Relaxed crystal structures

Y6Pd7 (R-3), relaxed in r2SCAN:
{"group": "R-3", "cell": {"a": 12.989, "c": 5.793}, "sites": [["Y", "18f", 0.0388, 0.206, 0.2358], ["Pd", "18f", 0.27, 0.2197, 0.2834], ["Pd", "3b", 0, 0, 0.5]]}

YPd (Cmcm), relaxed in LDA:
{"group": "Cmcm", "cell": {"a": 3.636, "b": 10.281, "c": 4.471}, "sites": [["Y", "4c", 0, 0.1378, 0.25], ["Pd", "4c", 0, 0.4146, 0.25]]}

SrYPd2 (P4/mmm), relaxed in LDA:
{"group": "P4/mmm", "cell": {"a": 3.493, "c": 7.157}, "sites": [["Y", "1a", 0, 0, 0], ["Sr", "1b", 0, 0, 0.5], ["Pd", "2h", 0.5, 0.5, 0.2109]]}

Ca3Y2Pd5 (P4/mmm), relaxed in r2SCAN:
{"group": "P4/mmm", "cell": {"a": 3.505, "c": 17.554}, "sites": [["Y", "2g", 0, 0, 0.1001], ["Ca", "2g", 0, 0, 0.3016], ["Ca", "1b", 0, 0, 0.5], ["Pd", "1c", 0.5, 0.5, 0], ["Pd", "2h", 0.5, 0.5, 0.1907], ["Pd", "2h", 0.5, 0.5, 0.4003]]}

CaYPd2 (R3), relaxed in r2SCAN:
{"group": "R3", "cell": {"a": 12.953, "c": 5.798}, "sites": [["Y", "9b", 0.0412, 0.2076, 0.2365], ["Ca", "9b", 0.9605, 0.7987, 0.7638], ["Pd", "9b", 0.2695, 0.2174, 0.2817], ["Pd", "9b", 0.7236, 0.7765, 0.7139]]}

SrYPd2 (R3), relaxed in LDA:
{"group": "R3", "cell": {"a": 12.92, "c": 5.838}, "sites": [["Y", "9b", 0.0421, 0.2105, 0.2365], ["Sr", "9b", 0.963, 0.8007, 0.763], ["Pd", "9b", 0.2656, 0.212, 0.2779], ["Pd", "9b", 0.7196, 0.7705, 0.7098]]}

CaY2Pd3 (P-1), relaxed in r2SCAN:
{"group": "P-1", "cell": {"a": 7.759, "b": 7.807, "c": 7.643, "alpha": 112.7, "beta": 113.97, "gamma": 115.43}, "sites": [["Ca", "2i", 0.2779, 0.3945, 0.0405], ["Y", "2i", 0.0283, 0.2759, 0.4029], ["Y", "2i", 0.4027, 0.025, 0.2741], ["Pd", "2i", 0.5595, 0.2294, 0.069], ["Pd", "2i", 0.0616, 0.5588, 0.2352], ["Pd", "2i", 0.2328, 0.061, 0.5506]]}

Ca3Y3Pd7 (R3), relaxed in r2SCAN:
{"group": "R3", "cell": {"a": 13.016, "c": 5.819}, "sites": [["Y", "9b", 0.0414, 0.2108, 0.2375], ["Ca", "9b", 0.9616, 0.7977, 0.7664], ["Pd", "9b", 0.2685, 0.2158, 0.2853], ["Pd", "9b", 0.7255, 0.7777, 0.7149], ["Pd", "3a", 0, 0, 0.4649]]}

SrYPd2 (P4/mmm), relaxed in r2SCAN:
{"group": "P4/mmm", "cell": {"a": 3.579, "c": 14.638}, "sites": [["Y", "2g", 0, 0, 0.1184], ["Sr", "2g", 0, 0, 0.371], ["Pd", "1c", 0.5, 0.5, 0], ["Pd", "2h", 0.5, 0.5, 0.219], ["Pd", "1d", 0.5, 0.5, 0.5]]}

CaYPd2 (P1), relaxed in r2SCAN:
{"group": "P1", "cell": {"a": 7.725, "b": 7.722, "c": 7.747, "alpha": 114.07, "beta": 114.02, "gamma": 113.9}, "sites": [["Y", "1a", 0.277, 0.4015, 0.031], ["Y", "1a", 0.9694, 0.7159, 0.5979], ["Y", "1a", 0.593, 0.9651, 0.7241], ["Ca", "1a", 0.7235, 0.6007, 0.9659], ["Ca", "1a", 0.0324, 0.2682, 0.3972], ["Ca", "1a", 0.3921, 0.0292, 0.2765], ["Pd", "1a", 0.5543, 0.2323, 0.0682], ["Pd", "1a", 0.0613, 0.5506, 0.2287], ["Pd", "1a", 0.2309, 0.0539, 0.568], ["Pd", "1a", 0.437, 0.7675, 0.9384], ["Pd", "1a", 0.9344, 0.4336, 0.7647], ["Pd", "1a", 0.7671, 0.929, 0.4544]]}

SrYPd2 (Pmmn), relaxed in LDA:
{"group": "Pmmn", "origin": 2, "cell": {"a": 3.855, "b": 4.392, "c": 10.88}, "sites": [["Y", "2a", 0.25, 0.25, 0.8947], ["Pd", "2a", 0.25, 0.25, 0.1502], ["Sr", "2b", 0.25, 0.75, 0.6169], ["Pd", "2b", 0.25, 0.75, 0.304]]}

Sr3Y2Pd5 (P4/mmm), relaxed in r2SCAN:
{"group": "P4/mmm", "cell": {"a": 3.609, "c": 18.307}, "sites": [["Y", "2g", 0, 0, 0.0938], ["Sr", "2g", 0, 0, 0.2943], ["Sr", "1b", 0, 0, 0.5], ["Pd", "1c", 0.5, 0.5, 0], ["Pd", "2h", 0.5, 0.5, 0.1727], ["Pd", "2h", 0.5, 0.5, 0.3964]]}

Sr3Y2Pd5 (P4/mmm), relaxed in LDA:
{"group": "P4/mmm", "cell": {"a": 3.515, "c": 17.838}, "sites": [["Y", "2g", 0, 0, 0.0945], ["Sr", "2g", 0, 0, 0.2947], ["Sr", "1b", 0, 0, 0.5], ["Pd", "1c", 0.5, 0.5, 0], ["Pd", "2h", 0.5, 0.5, 0.1747], ["Pd", "2h", 0.5, 0.5, 0.3967]]}

Ca3Y3Pd6H (R3), no spin, relaxed in r2SCAN:
{"group": "R3", "cell": {"a": 12.78, "c": 5.842}, "sites": [["Y", "9b", 0.0402, 0.2008, 0.233], ["Ca", "9b", 0.9596, 0.8021, 0.7731], ["Pd", "9b", 0.2741, 0.2206, 0.299], ["Pd", "9b", 0.7213, 0.7758, 0.706], ["H", "3a", 0, 0, 0.0596]]}
